Relaxed structures from a DFT study of the aqueous equilibrium [Mn(OH)(H2O)5]⁺ ⇌ [Mn(OH)2(H2O)4] + H⁺

They can include metastable forms and fragments. Learned potentials proposed many of the starting structures.

A dissolved species (11 H, 1 Mn and 6 O atoms, charge +1, sextet), relaxed in B3LYP-D4 in a continuum of water:
18
pbc="F F F"
Mn -0.038 -0.312 -0.061
O -0.617 0.959 -1.856
O -0.332 -2.174 -0.764
O 2.09 -0.061 -0.82
O -2.142 0.041 0.726
O 0.616 -1.086 1.968
O 0.411 1.684 0.934
H -0.72 -2.236 -1.648
H 2.566 -0.886 -1.005
H -1.518 0.821 -2.192
H 0.76 -2.045 2.005
H 0.109 2.464 0.442
H -2.493 0.941 0.631
H -0.04 0.861 -2.63
H 1.42 -0.694 2.348
H 0.065 1.802 1.833
H 2.69 0.461 -0.264
H -2.826 -0.54 0.353

A dissolved species (9 H, 1 Mn and 5 O atoms, charge +1, sextet), relaxed in B3LYP-D4 in a continuum of water:
15
pbc="F F F"
Mn 0.201 -0.441 0.045
O 1.109 -2.12 0.556
O -0.997 -0.216 -1.775
O 1.88 0.285 -1.242
O -1.775 -0.732 1.054
O 0.447 1.375 1.25
H 0.643 -2.702 1.172
H -1.949 -0.04 -1.694
H -0.678 0.369 -2.482
H 2.77 0.232 -0.858
H 1.815 1.177 -1.62
H -1.744 -1.117 1.945
H -2.363 0.038 1.129
H 0.982 2.099 0.887
H -0.341 1.793 1.634

A dissolved species (7 H, 1 Mn and 4 O atoms, charge +1, sextet), relaxed in B3LYP-D4 in a continuum of water:
12
pbc="F F F"
Mn -0.221 -0.405 -0.063
O -1.234 -2.035 -0.348
O -0.915 1.466 -0.865
O 0.204 0.281 1.929
O 1.75 -0.516 -0.908
H 1.02 0.788 2.08
H -1.784 1.485 -1.301
H -2.163 -2.038 -0.076
H 1.935 -1.211 -1.561
H -0.893 2.244 -0.284
H 0.15 -0.355 2.662
H 2.148 0.296 -1.264

A dissolved species (11 H, 1 Mn and 6 O atoms, charge +1, sextet), relaxed in B3LYP-D4 in a continuum of water:
18
pbc="F F F"
Mn -0.021 0.226 0.231
O -1.383 -1.499 0.811
O -0.548 1.439 1.748
O 1.362 1.68 -0.836
O 1.751 -0.612 1.372
O 0.731 -1.198 -1.377
O -1.599 0.734 -1.326
H -1.057 -2.394 0.625
H -1.652 -1.514 1.744
H -1.22 2.104 1.542
H 1.178 2.622 -0.687
H 1.433 1.583 -1.799
H 1.857 -1.577 1.361
H 1.778 -0.364 2.31
H 0.045 -1.667 -1.878
H 1.35 -1.887 -1.087
H -2.515 0.725 -1.004
H -1.489 1.6 -1.751

A dissolved species with 12 outer waters (35 H, 1 Mn and 18 O atoms, charge +1, sextet), relaxed in B3LYP-D4 in a continuum of water:
54
pbc="F F F"
Mn 0.108 0.247 -0.162
O -0.716 0.959 -2.139
O 0.243 -1.744 -0.879
O 2.183 0.787 -0.896
O -2.019 0.21 0.518
O 1.008 -0.461 1.744
O 0.095 2.376 0.654
H -0.17 -1.814 -1.752
H 2.691 -0.05 -0.966
H -1.433 0.342 -2.439
H 0.471 -1.102 2.266
H -0.486 2.923 0.071
H -2.133 0.177 1.497
H -0.041 0.962 -2.87
H 1.379 0.185 2.388
H -0.274 2.419 1.577
H 2.655 1.374 -0.269
H -2.543 -0.549 0.171
O -2.592 -0.847 -2.895
H -2.909 -1.302 -2.08
H -3.389 -0.493 -3.317
O 2.78 -1.839 -1.384
H 1.79 -1.916 -1.154
H 3.234 -2.583 -0.962
O 2.061 1.495 3.385
H 2.497 2.01 2.664
H 2.742 1.323 4.053
O -3.269 -2.022 -0.495
H -2.614 -2.657 -0.104
H -4.148 -2.316 -0.214
O -2.139 -0.006 3.255
H -2.978 -0.121 3.725
H -1.674 -0.878 3.294
O 1.133 0.99 -4.107
H 0.73 0.982 -4.988
H 1.734 0.201 -4.09
O 2.752 2.715 1.042
H 3.149 3.588 0.902
H 1.784 2.816 0.859
O -0.614 2.319 3.264
H -1.152 1.5 3.349
H 0.297 2.051 3.51
O -1.392 3.493 -1.346
H -1.266 2.6 -1.751
H -2.343 3.565 -1.177
O -1.16 -3.328 0.56
H -0.939 -4.25 0.361
H -0.544 -2.741 -0.026
O -0.666 -2.264 2.973
H -0.363 -2.905 3.632
H -0.872 -2.778 2.144
O 2.782 -1.195 -4.024
H 3.684 -0.963 -4.291
H 2.857 -1.483 -3.079

A dissolved species with 12 outer waters (35 H, 1 Mn and 18 O atoms, charge +1, sextet), relaxed in B3LYP-D4 in a continuum of water:
54
pbc="F F F"
Mn -0.277 -0.778 -0.512
O -1.14 0.308 -2.297
O -1.09 -2.689 -0.883
O 1.524 -1.122 -1.798
O -2.095 -0.311 0.694
O 1.005 -1.522 1.222
O 0.527 1.24 0.187
H -0.859 -3.021 -1.763
H 1.58 -0.473 -2.536
H -1.97 -0.074 -2.686
H 0.886 -2.508 1.224
H 0.066 1.92 -0.358
H -2.361 0.635 0.766
H -0.474 0.401 -3.016
H 1.946 -1.345 0.998
H 0.29 1.479 1.119
H 2.347 -1.04 -1.267
H -2.857 -0.806 0.322
O 3.09 1.892 -0.337
H 3.427 2.532 0.309
H 2.163 1.684 -0.046
O 1.141 0.755 -3.753
H 1.39 0.75 -4.689
H 1.364 1.657 -3.401
O 1.621 3.12 -2.497
H 2.22 2.807 -1.786
H 0.753 3.222 -2.059
O 0.267 -4.091 0.86
H -0.331 -4.435 1.54
H -0.328 -3.641 0.174
O -2.447 2.417 1.038
H -3.238 2.793 1.452
H -1.758 2.385 1.743
O -3.509 -0.716 -3.1
H -3.478 -1.321 -3.856
H -3.663 -1.294 -2.309
O -1.068 2.903 -1.358
H -1.279 2.045 -1.792
H -1.659 2.931 -0.574
O -3.596 -2.107 -0.774
H -2.64 -2.466 -0.83
H -4.166 -2.846 -0.52
O -0.304 1.942 2.679
H 0.236 2.574 3.176
H -0.206 1.059 3.138
O 3.471 -0.794 0.138
H 4.371 -1.146 0.209
H 3.557 0.184 0.037
O -0.018 -0.538 3.606
H 0.649 -0.653 4.32
H 0.393 -0.92 2.796
O 1.818 -0.822 5.686
H 2.675 -0.41 5.492
H 2.034 -1.75 5.87

A dissolved species with 12 outer waters (35 H, 1 Mn and 18 O atoms, charge +1, sextet), relaxed in B3LYP-D4 in a continuum of water:
54
pbc="F F F"
Mn 0.258 -0.572 -0.297
O -0.245 0.85 -2.028
O -0.322 -2.321 -1.328
O 2.357 -0.705 -1.133
O -1.825 -0.285 0.543
O 0.86 -1.787 1.459
O 0.866 1.279 0.857
H -0.097 -2.295 -2.272
H 2.361 -0.4 -2.067
H -1.048 0.524 -2.507
H 1.071 -2.696 1.144
H 0.44 2.085 0.491
H -2.212 0.63 0.493
H 0.488 0.769 -2.683
H 1.616 -1.467 2.01
H 0.67 1.248 1.833
H 2.971 -0.121 -0.637
H -2.421 -0.87 0.018
O 3.553 0.926 0.747
H 2.627 1.274 0.783
H 4.132 1.698 0.668
O -0.129 -1.74 -4.326
H -0.257 -2.194 -5.172
H -0.973 -1.265 -4.143
O -2.834 2.221 0.445
H -2.055 2.714 0.095
H -2.974 2.566 1.34
O 0.067 3.176 5.09
H 0.657 3.909 4.856
H 0.257 3.002 6.025
O 1.777 0.079 -3.714
H 2.212 0.528 -4.453
H 1.176 -0.605 -4.104
O -0.501 3.141 -0.633
H -0.24 3.977 -1.046
H -0.405 2.434 -1.32
O -2.312 -0.338 -3.351
H -2.71 -0.945 -2.676
H -3.048 0.104 -3.8
O -2.86 -2.001 -1.297
H -3.374 -2.82 -1.264
H -1.863 -2.261 -1.323
O 2.751 -0.568 3.029
H 2.02 0.02 3.328
H 3.206 -0.049 2.334
O 0.473 0.956 3.487
H -0.349 0.407 3.525
H 0.327 1.735 4.07
O 1.049 -4.105 0
H 0.462 -4.825 0.273
H 0.486 -3.499 -0.585
O -1.737 -0.652 3.277
H -2.56 -0.291 3.639
H -1.834 -0.578 2.296
